Relaxed point defects in HfSbCo (F-43m)

Each is one defect in a periodic cell, named by the atoms that it adds and removes. Nearby atoms may have rearranged, and its site needn't be the most stable one. Unless it was free, the lattice is the bulk crystal's, which may come from another functional.

One interstitial H atom (Co4HHf4Sb4, net moment 0.5 μB), relaxed in r2SCAN+rVV10 with the lattice free:
13
Lattice="0.0605 0 6.0734 0 -5.9785 0 6.0128 -5.9785 -6.0128" pbc="T T T"
Co 4.522 -7.526 -4.413
Sb 5.979 -6.02 -2.956
Hf 3.007 -5.983 -2.898
Sb 3.014 -3.017 -2.905
Co 1.515 -7.447 -1.406
H 1.515 -5.9 -1.406
Co 4.552 -4.517 -1.376
Hf 0.024 -5.983 0.085
Sb 0.017 -3.017 0.092
Hf 3.048 -3.029 0.126
Sb 3.125 -6.02 0.203
Co 1.546 -4.517 1.63
Hf 0.044 -3.029 3.134
